Relaxed point defects in OsMg19S20 (Pmmm)

Each is one defect in a periodic cell, named by the atoms that it adds and removes. Nearby atoms may have rearranged, and its site needn't be the most stable one. Unless it was free, the lattice is the bulk crystal's, which may come from another functional.

One interstitial S atom (Mg76Os4S81, charge -1, atomic moments summing to 0.8 μB), relaxed in r2SCAN+rVV10:
161
Lattice="7.3399 -7.2952 0 -7.3399 -7.2952 0 0 0 -25.813" pbc="T T T"
Mg -3.758 -10.744 -25.806
S 5.372 -8.917 -25.806
S 5.638 -5.673 -25.807
Mg 0.088 -3.845 -25.806
S 1.836 -10.944 -25.347
Mg 1.837 -12.651 -23.446
Mg 1.832 -9.236 -23.447
S -7.325 -7.306 -23.356
S -3.695 -7.338 -23.363
S 0.026 -7.252 -23.363
S 3.654 -7.284 -23.356
S -3.657 -10.925 -23.301
Mg 5.508 -9.085 -23.252
Mg 1.852 -5.483 -23.274
Mg 5.501 -5.506 -23.252
S -0.013 -3.664 -23.301
Mg 1.818 -1.808 -23.274
Mg -1.817 -9.073 -23.246
Mg -1.852 -5.518 -23.246
S -0.157 -10.944 -23.042
S -3.513 -3.647 -23.041
Mg -3.651 -10.935 -20.691
S 1.832 -9.092 -20.665
Mg -7.327 -7.284 -20.693
Mg -3.695 -7.297 -20.692
Mg 0.02 -7.294 -20.692
Mg 3.652 -7.308 -20.693
S -5.504 -5.499 -20.665
S 1.84 -5.455 -20.667
Mg -0.023 -3.657 -20.691
S 1.826 -1.841 -20.667
Mg -0.013 -10.945 -20.623
S -1.862 -9.076 -20.625
S 5.539 -9.083 -20.626
S -1.811 -5.515 -20.625
S 5.468 -5.509 -20.627
Mg -3.657 -3.647 -20.622
S -3.669 -10.94 -18.063
S -0.004 -10.943 -18.058
Mg -1.84 -9.103 -18.077
Mg 1.835 -9.112 -18.102
Mg 5.515 -9.105 -18.078
Mg -5.504 -5.478 -18.102
Mg -1.828 -5.488 -18.077
Mg 1.839 -5.468 -18.088
Mg 5.496 -5.485 -18.078
S 0 -3.65 -18.063
S -3.664 -3.647 -18.058
Mg 1.833 -1.827 -18.088
S -7.332 -7.293 -18.049
S -3.68 -7.296 -18.049
S 0.011 -7.294 -18.049
S 3.662 -7.298 -18.05
S 1.835 -12.762 -15.474
Mg -3.669 -10.942 -15.493
Mg 0.001 -10.944 -15.487
S -1.834 -9.119 -15.473
S 1.835 -9.125 -15.474
Mg -7.336 -7.293 -15.491
Mg -3.676 -7.295 -15.492
Mg 0.005 -7.296 -15.491
Mg 3.665 -7.298 -15.492
S -1.836 -5.472 -15.472
S 1.836 -5.468 -15.471
S 5.505 -5.471 -15.473
Mg -3.67 -3.648 -15.488
Mg -0.001 -3.649 -15.493
S -1.834 -1.825 -15.472
S 1.834 -1.828 -15.471
S -3.667 -10.942 -12.89
S 0 -10.943 -12.89
Mg -1.833 -9.118 -12.898
Mg 1.836 -9.12 -12.899
S -3.67 -7.296 -12.892
S 0.001 -7.295 -12.891
S 3.67 -7.295 -12.891
Mg -5.504 -5.471 -12.899
Mg -1.835 -5.472 -12.898
Mg 1.837 -5.469 -12.898
Mg 5.505 -5.472 -12.897
S -3.669 -3.648 -12.89
S -0.001 -3.648 -12.89
Mg -1.834 -1.824 -12.897
Mg 1.835 -1.826 -12.898
S 0.001 0 -12.891
S -1.833 -12.767 -10.31
Mg -3.667 -10.942 -10.307
Mg 0.003 -10.944 -10.308
Mg 3.668 -10.942 -10.308
S -1.832 -9.119 -10.311
S 1.835 -9.119 -10.311
Mg -3.672 -7.298 -10.307
Mg 0.003 -7.293 -10.307
Mg 3.669 -7.294 -10.306
S -5.504 -5.472 -10.311
S -1.837 -5.473 -10.311
S 1.837 -5.469 -10.311
Mg -0.002 -3.649 -10.307
S -1.836 -1.824 -10.31
S 1.834 -1.827 -10.311
Mg 0.002 -0.001 -10.306
S -3.663 -10.94 -7.725
S 0.005 -10.944 -7.726
S 3.665 -10.942 -7.726
Mg -1.828 -9.114 -7.718
Mg 1.834 -9.112 -7.712
Mg 5.504 -9.116 -7.715
S -3.674 -7.301 -7.729
S 0.006 -7.289 -7.729
S 3.668 -7.292 -7.727
Mg -5.504 -5.478 -7.712
Mg -1.84 -5.476 -7.718
Mg 1.839 -5.463 -7.713
Mg 5.508 -5.475 -7.715
S -0.005 -3.65 -7.725
Mg 1.833 -1.832 -7.713
S 0.004 -0.004 -7.728
S -1.821 -9.109 -5.156
S 5.503 -9.111 -5.151
S -1.848 -5.484 -5.156
S 5.508 -5.478 -5.151
Mg -3.652 -10.936 -5.11
Mg 0.003 -10.947 -5.131
Mg 3.669 -10.94 -5.131
S 1.833 -9.093 -5.137
Mg -3.674 -7.325 -5.118
Mg 0.005 -7.27 -5.117
Mg 3.672 -7.28 -5.112
S -5.501 -5.498 -5.137
S 1.842 -5.452 -5.137
Mg -0.021 -3.655 -5.11
S 1.828 -1.844 -5.137
Mg -0.001 -0.012 -5.113
S -0.002 -10.949 -2.607
S 3.674 -10.935 -2.607
S -3.623 -10.928 -2.512
Mg -1.8 -9.076 -2.541
Mg 1.831 -9.124 -2.516
Mg 5.493 -9.08 -2.527
S -3.658 -7.369 -2.509
S -0.011 -7.22 -2.509
S 3.687 -7.248 -2.503
Mg -5.499 -5.465 -2.517
Mg -1.871 -5.515 -2.541
Mg 1.849 -5.475 -2.525
Mg 5.52 -5.508 -2.528
S -0.045 -3.662 -2.512
Mg 1.822 -1.818 -2.525
S -0.016 -0.045 -2.504
S 1.802 -8.41 -0.151
S -5.471 -6.181 -0.152
Mg -0.401 -10.956 -0.068
Mg -3.268 -3.634 -0.069
S -1.597 -8.865 0
Os -3.686 -7.593 -0.036
Os 3.684 -7.137 -0.027
Os 0.017 -6.998 -0.036
S -2.072 -5.725 0
S 1.95 -5.464 -0.006
S 1.72 -1.831 -0.007
Os -0.014 -0.157 -0.027

One interstitial Mg atom (Mg77Os4S80, charge +2), loosely relaxed in r2SCAN+rVV10:
161
Lattice="7.3399 -7.2952 0 -7.3399 -7.2952 0 0 0 -25.813" pbc="T T T"
S -5.507 -8.962 -25.802
S 1.836 -8.73 -25.797
Os -3.674 -7.343 -25.808
Os 0.008 -7.248 -25.808
Os 3.666 -7.247 -25.808
S -5.506 -5.863 -25.797
S 1.836 -5.627 -25.802
Os 0 -0.047 -25.808
Mg 1.835 -10.944 -25.139
S 0.037 -10.943 -23.503
S 3.635 -10.942 -23.503
S -3.636 -10.943 -23.338
Mg -5.504 -9.117 -23.252
Mg -1.83 -9.076 -23.279
Mg 5.502 -9.074 -23.279
S -3.653 -7.33 -23.339
S -0.016 -7.263 -23.339
S 3.687 -7.261 -23.339
Mg -1.839 -5.516 -23.279
Mg 1.835 -5.474 -23.251
Mg 5.511 -5.515 -23.279
S -0.032 -3.648 -23.338
S -0.015 -0.033 -23.339
Mg 1.836 -8.894 -23.177
Mg -5.504 -5.696 -23.177
S -1.808 -12.752 -20.727
S 1.836 -12.754 -20.708
Mg -3.666 -10.943 -20.671
S -1.808 -9.135 -20.727
S 1.836 -9.131 -20.708
S 5.479 -9.134 -20.728
Mg -3.657 -7.315 -20.655
Mg -0.013 -7.277 -20.655
Mg 3.683 -7.276 -20.655
S -1.862 -5.457 -20.728
S 1.835 -5.471 -20.708
Mg -0.005 -3.648 -20.671
S 1.835 -1.824 -20.708
Mg -0.013 -0.018 -20.655
Mg 0.009 -10.943 -20.618
Mg 3.664 -10.943 -20.618
Mg -1.832 -12.765 -18.067
S -3.663 -10.943 -18.113
S 0.008 -10.943 -18.092
S 3.662 -10.943 -18.092
Mg -1.831 -9.121 -18.067
Mg 1.835 -9.11 -18.05
S -3.667 -7.298 -18.111
S -0.002 -7.293 -18.112
S 3.673 -7.293 -18.112
Mg -5.505 -5.48 -18.051
Mg -1.839 -5.469 -18.067
Mg 1.836 -5.466 -18.071
S -0.006 -3.648 -18.114
Mg -1.839 -1.827 -18.067
Mg 1.836 -1.83 -18.071
S -0.003 -0.003 -18.112
Mg -3.667 -10.943 -15.482
Mg 0.001 -10.943 -15.471
S -1.833 -9.118 -15.506
S 1.836 -9.115 -15.501
S 5.504 -9.118 -15.506
Mg -3.668 -7.298 -15.477
Mg -0.001 -7.293 -15.477
Mg 3.672 -7.292 -15.477
S -5.504 -5.476 -15.501
S -1.836 -5.473 -15.506
S 1.836 -5.47 -15.511
S 5.507 -5.473 -15.506
Mg -3.67 -3.648 -15.471
Mg -0.001 -3.648 -15.482
S 1.836 -1.825 -15.511
Mg 0 -0.003 -15.477
S 0.001 -10.943 -12.9
Mg -1.834 -9.119 -12.895
Mg 1.836 -9.117 -12.891
S -3.669 -7.297 -12.902
S 0 -7.294 -12.902
S 3.671 -7.294 -12.902
Mg -5.504 -5.474 -12.891
Mg -1.835 -5.472 -12.895
Mg 1.836 -5.471 -12.897
Mg 5.506 -5.472 -12.895
S -3.67 -3.648 -12.9
S 0 -3.648 -12.903
S 3.671 -3.648 -12.903
Mg -1.835 -1.824 -12.895
Mg 1.836 -1.824 -12.897
S 0 -0.001 -12.902
Mg 0.002 -10.943 -10.309
S -1.834 -9.119 -10.302
S 1.836 -9.119 -10.299
Mg -3.67 -7.296 -10.314
Mg 0.001 -7.295 -10.313
Mg 3.67 -7.295 -10.314
S -5.504 -5.472 -10.299
S -1.835 -5.472 -10.301
S 1.836 -5.471 -10.303
S 5.506 -5.472 -10.302
Mg -3.67 -3.648 -10.31
Mg 0 -3.648 -10.312
Mg 3.671 -3.648 -10.312
S -1.835 -1.824 -10.302
S 1.836 -1.824 -10.303
Mg 0.001 -0.001 -10.313
Mg -1.833 -12.767 -7.731
S -3.667 -10.943 -7.699
S 0.002 -10.943 -7.697
Mg -1.833 -9.119 -7.731
Mg 1.836 -9.121 -7.721
S -7.337 -7.296 -7.699
S -3.671 -7.296 -7.7
S 0.002 -7.295 -7.699
S 3.669 -7.295 -7.7
Mg -5.504 -5.47 -7.721
Mg -1.836 -5.472 -7.731
Mg 1.836 -5.468 -7.731
S -3.67 -3.648 -7.697
S -0.002 -3.648 -7.698
Mg -1.836 -1.824 -7.731
Mg 1.836 -1.827 -7.731
S -1.831 -12.767 -5.103
S 1.835 -12.759 -5.079
Mg -0.001 -10.943 -5.137
S -1.832 -9.119 -5.103
S 1.835 -9.126 -5.079
S 5.501 -9.119 -5.103
Mg -7.333 -7.296 -5.146
Mg -3.678 -7.296 -5.146
Mg 0.007 -7.295 -5.146
Mg 3.662 -7.295 -5.146
S -1.839 -5.472 -5.103
S 1.835 -5.467 -5.1
Mg -3.669 -3.648 -5.137
Mg -0.002 -3.648 -5.14
Mg 3.672 -3.648 -5.14
S 1.835 -1.829 -5.1
Mg -5.506 -9.09 -2.561
Mg -1.845 -9.059 -2.58
Mg 5.513 -9.059 -2.58
Mg -1.828 -5.531 -2.58
Mg 1.834 -5.501 -2.562
Mg 5.496 -5.532 -2.58
S -3.647 -10.943 -2.462
Mg 1.833 -9.088 -2.519
S -7.334 -7.299 -2.456
S -3.679 -7.299 -2.456
S 0.005 -7.291 -2.456
S 3.661 -7.292 -2.456
Mg -5.507 -5.503 -2.519
S -0.023 -3.648 -2.461
S 0.016 -10.943 -2.424
S 3.652 -10.942 -2.425
Mg -0.822 -10.942 -0.141
Mg -2.848 -3.649 -0.141
S -1.822 -8.824 -0.005
S 5.492 -8.826 -0.005
S -1.845 -5.767 -0.005
S 5.515 -5.764 -0.005
Mg 0.247 -3.649 0.001
Mg 3.42 -3.646 0.001

One interstitial Mg atom (Mg77Os4S80, charge +1, atomic moments summing to 0.5 μB), loosely relaxed in r2SCAN+rVV10:
161
Lattice="7.3399 -7.2952 0 -7.3399 -7.2952 0 0 0 -25.813" pbc="T T T"
S -5.504 -8.966 -25.802
S 1.9 -8.76 -25.783
Os -3.652 -7.369 -25.804
Os 3.686 -7.222 -25.804
S -5.44 -5.831 -25.783
S 1.836 -5.624 -25.802
Mg 3.524 -3.648 -25.805
Mg 1.593 -10.943 -24.964
S 3.615 -10.943 -23.462
Mg -1.785 -12.759 -23.282
S -3.646 -10.943 -23.312
Mg -1.785 -9.126 -23.282
Mg 5.493 -9.075 -23.287
S -3.627 -7.357 -23.33
S -0.007 -7.258 -23.34
S 3.713 -7.234 -23.33
Mg -1.846 -5.516 -23.287
Mg 1.842 -5.463 -23.261
S -0.037 -3.648 -23.331
Mg 1.842 -1.833 -23.261
S -0.007 -0.038 -23.34
S 0.049 -10.943 -23.112
Mg 1.854 -8.857 -23.122
Mg -5.486 -5.734 -23.122
Mg -3.656 -10.943 -20.672
S -1.826 -9.109 -20.675
S 5.487 -9.133 -20.715
Mg -0.012 -7.281 -20.652
S -1.853 -5.457 -20.715
S 1.831 -5.465 -20.694
S 5.514 -5.482 -20.675
Mg -0.005 -3.648 -20.682
S 1.831 -1.83 -20.694
Mg -0.012 -0.015 -20.652
Mg 0.019 -10.943 -20.633
Mg 3.666 -10.943 -20.624
S 1.872 -9.095 -20.646
Mg -3.648 -7.325 -20.638
Mg 3.692 -7.266 -20.638
S -5.468 -5.496 -20.646
Mg -1.832 -12.763 -18.068
S 0.015 -10.943 -18.09
Mg -1.832 -9.123 -18.068
S -3.662 -7.301 -18.07
S -0.004 -7.288 -18.091
S 3.677 -7.29 -18.07
Mg -1.838 -5.469 -18.071
Mg 1.835 -5.468 -18.075
S -3.671 -3.648 -18.077
S -0.005 -3.648 -18.105
S 3.668 -3.648 -18.1
Mg -1.838 -1.827 -18.071
Mg 1.835 -1.827 -18.075
S -0.004 -0.007 -18.091
Mg 1.84 -9.104 -18.046
Mg -5.5 -5.487 -18.046
S -1.831 -12.766 -15.496
Mg 0.002 -10.943 -15.482
S -1.831 -9.12 -15.496
S 1.836 -9.117 -15.49
S 5.504 -9.118 -15.495
Mg -3.667 -7.301 -15.475
Mg -0.001 -7.292 -15.479
Mg 3.672 -7.29 -15.475
S -5.504 -5.474 -15.49
S -1.836 -5.473 -15.495
S 1.834 -5.469 -15.5
Mg -3.668 -3.648 -15.474
Mg -0.002 -3.648 -15.488
Mg 3.671 -3.648 -15.488
S 1.834 -1.826 -15.5
Mg -0.001 -0.004 -15.479
S 0.001 -10.943 -12.904
Mg -1.835 -9.118 -12.898
Mg 1.837 -9.116 -12.891
Mg 5.504 -9.117 -12.894
S -3.67 -7.297 -12.903
S 0 -7.296 -12.902
S 3.67 -7.293 -12.903
Mg -5.504 -5.475 -12.891
Mg -1.835 -5.473 -12.894
Mg 1.834 -5.472 -12.898
Mg 5.505 -5.473 -12.898
S -3.67 -3.648 -12.899
S -0.001 -3.648 -12.903
S 3.67 -3.648 -12.905
Mg 1.834 -1.824 -12.898
S 0 0 -12.902
S 1.834 -12.766 -10.306
Mg -0.001 -10.943 -10.319
S -1.836 -9.118 -10.314
S 1.834 -9.12 -10.306
Mg -3.673 -7.295 -10.32
Mg 0.001 -7.294 -10.316
Mg 3.667 -7.296 -10.32
S -1.836 -5.472 -10.306
S 1.833 -5.471 -10.31
S 5.504 -5.472 -10.314
Mg -3.669 -3.648 -10.31
Mg -0.002 -3.648 -10.308
Mg 3.668 -3.648 -10.313
S -1.836 -1.823 -10.306
S 1.833 -1.824 -10.31
Mg 0.001 -0.001 -10.316
S -0.001 -10.943 -7.725
Mg -1.844 -9.112 -7.742
Mg 1.838 -9.113 -7.72
S -3.673 -7.293 -7.736
S -0.003 -7.293 -7.72
S 3.667 -7.298 -7.736
Mg -5.502 -5.477 -7.72
Mg -1.836 -5.472 -7.725
Mg 1.832 -5.473 -7.727
Mg 5.496 -5.479 -7.742
S -3.671 -3.648 -7.713
S -0.001 -3.648 -7.705
S 3.663 -3.648 -7.714
Mg -1.836 -1.824 -7.725
Mg 1.832 -1.822 -7.727
S -0.003 -0.002 -7.72
Mg -0.016 -10.943 -5.2
S -1.858 -9.093 -5.154
Mg -3.691 -7.291 -5.155
Mg 3.649 -7.3 -5.155
S 5.482 -5.498 -5.154
S 1.844 -9.116 -5.117
S 5.504 -9.112 -5.114
Mg -7.329 -7.29 -5.144
Mg 0.011 -7.301 -5.144
S -5.495 -5.475 -5.117
S -1.836 -5.479 -5.114
S 1.827 -5.462 -5.113
Mg -3.669 -3.648 -5.139
Mg -0.011 -3.648 -5.126
Mg 3.67 -3.648 -5.138
S 1.827 -1.834 -5.113
S -0.02 -10.943 -2.716
Mg 5.506 -9.065 -2.569
Mg -1.863 -9.045 -2.608
Mg -1.834 -5.526 -2.569
Mg 5.477 -5.546 -2.608
Mg 1.815 -12.766 -2.504
S -3.655 -10.943 -2.485
S 3.664 -10.943 -2.488
Mg -5.51 -9.091 -2.547
Mg 1.816 -9.12 -2.504
S -7.334 -7.292 -2.469
S -3.69 -7.294 -2.465
S 0.005 -7.299 -2.469
S 3.65 -7.296 -2.465
Mg 1.829 -5.5 -2.547
S -0.022 -3.648 -2.474
Mg -0.685 -10.943 -0.422
Mg -3.03 -3.648 -0.118
S -1.8 -8.892 -0.008
S 5.499 -8.846 -0.01
Os 0.023 -7.274 -0.003
S -1.841 -5.745 -0.01
S 5.539 -5.699 -0.008
Mg 0.214 -3.648 0
Os 0.022 -0.022 -0.003

One interstitial Os atom (Mg76Os5S80, charge +2), relaxed in r2SCAN+rVV10:
161
Lattice="7.3399 -7.2952 0 -7.3399 -7.2952 0 0 0 -25.813" pbc="T T T"
S 1.836 -8.824 -25.659
S -5.504 -5.767 -25.659
Os 1.835 -10.944 -24.907
S -3.657 -7.307 -23.361
S -0.007 -7.286 -23.362
S 3.683 -7.284 -23.361
S -0.007 -0.01 -23.362
Mg -5.503 -9.112 -23.256
Mg -1.83 -9.099 -23.253
Mg 5.506 -9.097 -23.252
Mg -1.834 -5.494 -23.252
Mg 1.837 -5.479 -23.256
Mg 5.51 -5.492 -23.253
S 0.007 -3.648 -23.327
S 3.667 -3.648 -23.327
S -0.04 -10.943 -23.243
S -3.625 -3.648 -23.244
Mg 1.839 -8.96 -23.008
Mg -5.501 -5.631 -23.008
S -5.503 -9.108 -20.703
S -1.836 -9.113 -20.695
S 5.51 -9.112 -20.695
S -1.831 -5.479 -20.695
S 1.837 -5.483 -20.703
S 5.504 -5.478 -20.695
Mg 0.006 -3.648 -20.66
Mg 3.667 -3.648 -20.66
Mg -0.003 -10.943 -20.639
S 1.838 -9.099 -20.599
Mg -3.649 -7.31 -20.6
Mg -0.016 -7.283 -20.6
Mg 3.691 -7.281 -20.6
Mg 7.325 -7.308 -20.6
S -5.502 -5.492 -20.599
Mg -3.663 -3.648 -20.639
S -0.003 -10.943 -18.086
S -3.665 -7.3 -18.075
S -0.003 -7.291 -18.075
S 3.674 -7.291 -18.075
Mg 1.836 -5.468 -18.056
S -3.666 -3.648 -18.086
S 0.002 -3.648 -18.104
S 3.669 -3.648 -18.104
Mg 1.836 -1.828 -18.056
S -0.003 -0.004 -18.075
Mg -1.835 -12.762 -18.049
Mg -1.835 -9.124 -18.049
Mg 1.836 -9.118 -18.013
Mg -5.504 -5.473 -18.013
Mg -1.834 -5.466 -18.049
Mg -1.834 -1.829 -18.049
S -1.835 -12.764 -15.492
Mg -0.004 -10.943 -15.471
S -1.835 -9.122 -15.492
S 1.835 -9.12 -15.484
Mg -3.667 -7.299 -15.471
Mg -0.002 -7.292 -15.472
Mg 3.673 -7.292 -15.471
S -5.505 -5.47 -15.484
S -1.835 -5.469 -15.492
S 1.835 -5.47 -15.496
Mg -3.666 -3.648 -15.471
Mg 0.002 -3.648 -15.481
Mg 3.668 -3.648 -15.481
S -1.835 -1.827 -15.492
S 1.835 -1.826 -15.496
Mg -0.002 -0.003 -15.471
Mg 1.835 -12.765 -12.894
S -0.001 -10.943 -12.902
Mg -1.836 -9.121 -12.901
Mg 1.835 -9.121 -12.894
S -3.67 -7.295 -12.903
S 0 -7.296 -12.903
S 3.67 -7.296 -12.903
Mg -1.834 -5.47 -12.901
Mg 1.835 -5.47 -12.903
Mg 5.504 -5.469 -12.9
S -3.67 -3.648 -12.902
S 0.001 -3.648 -12.907
S 3.669 -3.648 -12.907
Mg -1.834 -1.826 -12.901
Mg 1.835 -1.826 -12.903
S 0 0 -12.903
S 1.834 -12.763 -10.314
Mg -0.003 -10.943 -10.328
S -1.836 -9.12 -10.315
S 1.834 -9.122 -10.314
Mg -3.671 -7.295 -10.331
Mg 0 -7.296 -10.331
Mg 3.669 -7.296 -10.331
S -1.834 -5.471 -10.315
S 1.835 -5.471 -10.316
S 5.503 -5.471 -10.315
Mg -3.668 -3.648 -10.328
Mg 0.002 -3.648 -10.331
Mg 3.668 -3.648 -10.331
S -1.834 -1.825 -10.315
S 1.835 -1.824 -10.316
Mg 0 0 -10.33
Mg 1.835 -12.762 -7.76
Mg -1.84 -9.119 -7.76
Mg 1.835 -9.124 -7.76
Mg -1.831 -5.472 -7.76
Mg 1.834 -5.47 -7.758
Mg 5.499 -5.472 -7.76
Mg -1.831 -1.823 -7.76
Mg 1.834 -1.825 -7.758
S -0.005 -10.943 -7.717
S -7.338 -7.293 -7.732
S -3.673 -7.293 -7.732
S 0.002 -7.298 -7.732
S 3.667 -7.298 -7.732
S -3.666 -3.648 -7.717
S 0.002 -3.648 -7.72
S 3.667 -3.648 -7.719
Mg 0.004 -14.581 -5.2
Mg -0.018 -10.943 -5.173
Mg -3.678 -7.284 -5.2
Mg 0.004 -7.305 -5.2
Mg 3.662 -7.307 -5.2
Mg -3.656 -3.648 -5.173
Mg 0.006 -3.648 -5.168
Mg 3.663 -3.648 -5.168
S -5.506 -9.111 -5.122
S -1.853 -9.105 -5.134
S 1.833 -9.114 -5.139
S -5.507 -5.476 -5.139
S -1.82 -5.485 -5.134
S 1.834 -5.48 -5.122
S 5.487 -5.486 -5.134
S -1.82 -1.811 -5.134
S -0.001 -10.943 -2.579
Mg -5.506 -9.093 -2.586
Mg -1.855 -9.085 -2.607
Mg 1.834 -9.117 -2.606
Mg 5.523 -9.085 -2.606
Mg -5.506 -5.474 -2.606
Mg -1.817 -5.505 -2.606
Mg 1.834 -5.497 -2.586
Mg 5.485 -5.506 -2.607
S -3.669 -3.648 -2.578
S 0.004 -14.569 -2.475
S -3.677 -7.274 -2.475
S 0.004 -7.316 -2.475
S 3.663 -7.317 -2.475
S 0.001 -3.648 -2.5
S 3.668 -3.648 -2.5
Mg -0.496 -10.943 -0.149
Mg -3.173 -3.648 -0.148
Os 0.064 -14.485 -0.025
S -5.504 -8.915 -0.021
S -1.87 -8.898 -0.02
S 5.541 -8.897 -0.019
Os 0.064 -7.401 -0.025
Os 3.607 -7.4 -0.024
Os -3.733 -7.19 -0.024
S -1.798 -5.694 -0.019
S 1.835 -5.676 -0.021
S 5.469 -5.693 -0.02
Mg 0.087 -3.648 -0.006
Mg 3.58 -3.648 -0.007

One interstitial Os atom (Mg76Os5S80, charge +1, atomic moments summing to 0.9 μB), relaxed in r2SCAN+rVV10:
161
Lattice="7.3399 -7.2952 0 -7.3399 -7.2952 0 0 0 -25.813" pbc="T T T"
S 1.836 -8.831 -25.727
S -5.504 -5.758 -25.729
Os 1.835 -10.94 -24.885
S -3.659 -7.316 -23.353
S -0.007 -7.276 -23.353
S 3.681 -7.275 -23.353
S -0.007 -0.02 -23.353
Mg -5.503 -9.113 -23.267
Mg -1.818 -9.101 -23.271
Mg 5.493 -9.1 -23.27
Mg -1.846 -5.492 -23.271
Mg 1.837 -5.477 -23.267
Mg 5.521 -5.491 -23.271
S 0.005 -3.648 -23.316
S 3.669 -3.648 -23.316
S -0.05 -10.944 -23.23
S -3.616 -3.649 -23.231
Mg 1.838 -8.957 -23.063
Mg -5.502 -5.634 -23.065
Mg -0.001 -10.943 -20.666
S -5.504 -9.113 -20.694
S -1.839 -9.111 -20.684
S -1.828 -5.481 -20.684
S 1.836 -5.478 -20.694
S 5.501 -5.48 -20.684
Mg -3.665 -3.648 -20.666
Mg 0.002 -3.648 -20.675
Mg 3.67 -3.648 -20.675
S -1.828 -1.815 -20.684
S 1.837 -9.096 -20.618
Mg -3.651 -7.308 -20.634
Mg -0.013 -7.285 -20.634
Mg 3.689 -7.283 -20.634
Mg 7.326 -7.306 -20.634
S -5.502 -5.495 -20.619
Mg -1.835 -12.764 -18.067
S -0.001 -10.943 -18.085
Mg -1.835 -9.123 -18.068
S -3.667 -7.299 -18.077
S -0.002 -7.292 -18.076
S 3.673 -7.292 -18.077
Mg -1.834 -5.468 -18.068
Mg 1.835 -5.469 -18.073
S -3.668 -3.648 -18.085
S 0.002 -3.648 -18.095
S 3.669 -3.648 -18.096
Mg -1.835 -1.827 -18.068
Mg 1.835 -1.827 -18.073
S -0.002 -0.004 -18.077
Mg 1.835 -9.117 -18.039
Mg -5.505 -5.474 -18.039
S -1.834 -12.765 -15.492
Mg -0.003 -10.943 -15.481
S -1.834 -9.121 -15.492
S 1.835 -9.121 -15.486
Mg -3.668 -7.298 -15.483
Mg -0.002 -7.293 -15.483
Mg 3.672 -7.293 -15.483
S -5.505 -5.47 -15.486
S -1.835 -5.47 -15.492
S 1.835 -5.47 -15.494
Mg -3.667 -3.648 -15.481
Mg 0.001 -3.648 -15.489
Mg 3.669 -3.648 -15.489
S -1.835 -1.826 -15.492
S 1.835 -1.825 -15.494
Mg -0.002 -0.002 -15.483
Mg 1.835 -12.765 -12.895
S -0.001 -10.943 -12.901
Mg -1.836 -9.121 -12.901
Mg 1.835 -9.121 -12.895
S -3.67 -7.295 -12.903
S 0 -7.296 -12.903
S 3.67 -7.296 -12.903
Mg -1.835 -5.47 -12.902
Mg 1.835 -5.47 -12.903
Mg 5.504 -5.47 -12.901
S -3.67 -3.648 -12.902
S 0 -3.648 -12.906
S 3.669 -3.648 -12.906
Mg -1.835 -1.826 -12.902
Mg 1.835 -1.826 -12.903
S 0 0 -12.903
S 1.834 -12.764 -10.312
Mg -0.002 -10.943 -10.32
S -1.836 -9.12 -10.315
S 1.834 -9.122 -10.312
Mg -3.672 -7.294 -10.32
Mg 0.001 -7.296 -10.32
Mg 3.668 -7.297 -10.32
S -1.835 -5.471 -10.316
S 1.835 -5.471 -10.316
S 5.504 -5.471 -10.315
Mg -3.669 -3.648 -10.32
Mg 0.001 -3.648 -10.323
Mg 3.668 -3.648 -10.323
S -1.835 -1.824 -10.316
S 1.835 -1.824 -10.316
Mg 0.001 0.001 -10.32
Mg 1.835 -12.763 -7.734
S -0.005 -10.943 -7.72
Mg -1.84 -9.117 -7.743
Mg 1.835 -9.123 -7.734
S -7.337 -7.293 -7.727
S -3.673 -7.293 -7.727
S 0.002 -7.298 -7.727
S 3.667 -7.298 -7.727
Mg -1.831 -5.475 -7.743
Mg 1.834 -5.471 -7.74
Mg 5.5 -5.474 -7.743
S -3.666 -3.648 -7.72
S 0.001 -3.648 -7.724
S 3.668 -3.648 -7.723
Mg -1.831 -1.821 -7.743
Mg 1.834 -1.824 -7.74
Mg 0.007 -14.581 -5.162
Mg -0.014 -10.943 -5.155
Mg -3.681 -7.283 -5.162
Mg 0.007 -7.305 -5.163
Mg 3.659 -7.308 -5.162
Mg -3.659 -3.648 -5.155
S -5.506 -9.115 -5.127
S -1.853 -9.104 -5.14
S 1.834 -9.115 -5.131
S -5.506 -5.476 -5.131
S -1.82 -5.485 -5.14
S 1.834 -5.476 -5.127
S 5.487 -5.487 -5.14
Mg 0.003 -3.648 -5.149
Mg 3.666 -3.648 -5.149
S -1.82 -1.81 -5.141
S -0.015 -10.943 -2.593
Mg -5.506 -9.09 -2.567
Mg -1.849 -9.079 -2.589
Mg 5.519 -9.08 -2.589
Mg -1.82 -5.511 -2.589
Mg 1.834 -5.5 -2.567
Mg 5.491 -5.511 -2.589
S -3.653 -3.648 -2.593
S 0.007 -14.578 -2.478
Mg 1.836 -12.759 -2.542
Mg 1.836 -9.127 -2.542
S -3.678 -7.283 -2.478
S 0.007 -7.307 -2.479
S 3.662 -7.307 -2.479
S 0.001 -3.648 -2.507
S 3.668 -3.648 -2.507
Mg -0.483 -10.943 -0.146
Mg -3.186 -3.648 -0.145
Os 0.05 -14.523 -0.015
S -5.505 -8.927 -0.014
S -1.855 -8.902 -0.023
S 5.526 -8.902 -0.022
Os 0.051 -7.363 -0.015
Os 3.62 -7.363 -0.015
Os -3.719 -7.228 -0.014
S -1.814 -5.689 -0.022
S 1.835 -5.663 -0.014
S 5.484 -5.688 -0.023
Mg 0.087 -3.647 -0.004
Mg 3.582 -3.647 -0.004
